Relaxed structures from a DFT study of Cu substituting for Ni at the Σ11 (113)[1-10] symmetric tilt grain boundary in fluorite NiSi2

They can include metastable forms and reference structures, such as a clean host or a free molecule. Learned potentials proposed many of the starting structures, and made any amorphous part.

A slab (CuNi41Si84), relaxed in r2SCAN with the first 21 atoms held:
126
Lattice="5.7128 -6.3158 0 5.7128 6.3158 0 0 0 35.05" pbc="T T F"
Ni 3.911 -2.376 16.39
Ni 7.72 -2.376 16.39
Ni 5.816 3.94 16.39
Si 3.719 -0.104 16.989
Si 7.528 -0.104 16.989
Si 5.624 6.212 16.989
Si 3.239 -3.394 18.323
Si 7.047 -3.394 18.323
Si 5.179 -1.893 18.329
Si 8.988 -1.893 18.329
Ni 1.791 0.472 18.328
Ni 5.599 0.472 18.328
Ni 9.408 0.472 18.328
Si 5.143 2.922 18.323
Si 7.084 4.423 18.329
Si 3.718 -0.099 19.673
Si 7.527 -0.099 19.673
Si 5.623 6.217 19.673
Ni 3.9 -2.373 20.252
Ni 7.709 -2.373 20.252
Ni 5.804 3.943 20.252
Cu 5.495 4.832 6.148
Si 3.853 3.271 6.441
Si 5.774 -2.79 6.519
Si 7.564 3.562 6.519
Ni 1.85 -0.461 6.965
Ni 5.82 -0.51 6.979
Si 1.919 1.852 7.077
Si 5.738 1.795 7.16
Si 9.556 1.888 7.16
Si 7.819 0.058 7.848
Si 3.836 0.035 7.945
Si 11.292 0.104 7.9
Ni 5.733 -3.978 8.588
Si 9.555 -1.612 8.636
Ni 3.825 2.37 8.584
Ni 7.658 2.353 8.557
Si 1.955 -1.668 8.852
Si 5.745 -1.685 8.854
Si 3.831 -3.394 9.705
Si 7.643 -3.417 9.709
Si 5.746 2.902 9.691
Ni 7.68 -1.094 10.015
Ni 5.718 5.225 10
Ni 3.845 -1.092 10.066
Si 5.745 -5.148 10.513
Si 3.833 1.178 10.493
Si 7.646 1.164 10.479
Si 9.556 -0.56 11.235
Si 1.919 -0.548 11.226
Si 5.766 -0.547 11.224
Ni 5.744 1.725 11.737
Ni 9.542 1.729 11.742
Ni 1.93 1.722 11.759
Si 3.849 -2.285 12.049
Si 7.675 -2.284 12.024
Si 5.739 4.033 12.017
Si 5.737 -4.028 12.959
Si 3.839 2.281 12.959
Si 7.641 2.287 12.955
Ni 1.93 -1.72 13.203
Ni 5.767 -1.72 13.203
Ni 9.566 -1.727 13.222
Si 1.931 0.534 13.743
Si 5.744 0.536 13.733
Si 9.548 0.532 13.729
Si 3.845 -1.199 14.473
Si 7.658 -1.195 14.482
Si 5.748 5.121 14.484
Ni 5.729 -5.235 14.96
Ni 3.833 1.073 14.961
Ni 7.641 1.08 14.959
Si 5.789 -2.887 15.268
Si 3.884 3.422 15.273
Si 7.689 3.427 15.266
Si 1.905 1.607 16.232
Si 5.714 1.606 16.234
Si 9.521 1.607 16.235
Si 1.895 1.614 20.426
Si 5.704 1.614 20.426
Si 9.512 1.613 20.427
Si 5.775 -2.887 21.382
Si 3.87 3.428 21.382
Si 7.679 3.428 21.382
Ni 5.723 -5.226 21.699
Ni 3.819 1.089 21.698
Ni 7.628 1.09 21.699
Si 3.833 -1.188 22.164
Si 7.641 -1.187 22.164
Si 5.737 5.129 22.164
Si 1.921 0.549 22.939
Si 5.73 0.549 22.939
Si 9.538 0.549 22.939
Ni 1.93 -1.715 23.413
Ni 5.739 -1.715 23.413
Ni 9.547 -1.715 23.413
Si 5.727 -4.015 23.711
Si 3.822 2.3 23.711
Si 7.631 2.301 23.712
Si 3.834 -2.264 24.616
Si 7.643 -2.264 24.616
Si 5.739 4.052 24.616
Ni 1.918 1.76 24.918
Ni 5.727 1.76 24.918
Ni 9.535 1.76 24.918
Si 1.93 -0.529 25.398
Si 5.739 -0.529 25.398
Si 9.547 -0.529 25.398
Si 5.728 -5.103 26.185
Si 3.824 1.213 26.184
Si 7.633 1.213 26.184
Ni 3.834 -1.061 26.528
Ni 7.643 -1.061 26.528
Ni 5.739 5.254 26.527
Si 3.832 -3.352 27.044
Si 7.641 -3.352 27.044
Si 5.736 2.964 27.044
Si 1.925 -1.543 27.978
Si 5.734 -1.543 27.978
Si 9.543 -1.543 27.978
Ni 5.736 -3.906 28.075
Ni 3.832 2.41 28.075
Ni 7.64 2.41 28.075
Si 5.74 -6.202 28.562
Si 3.835 0.114 28.563
Si 7.644 0.114 28.563
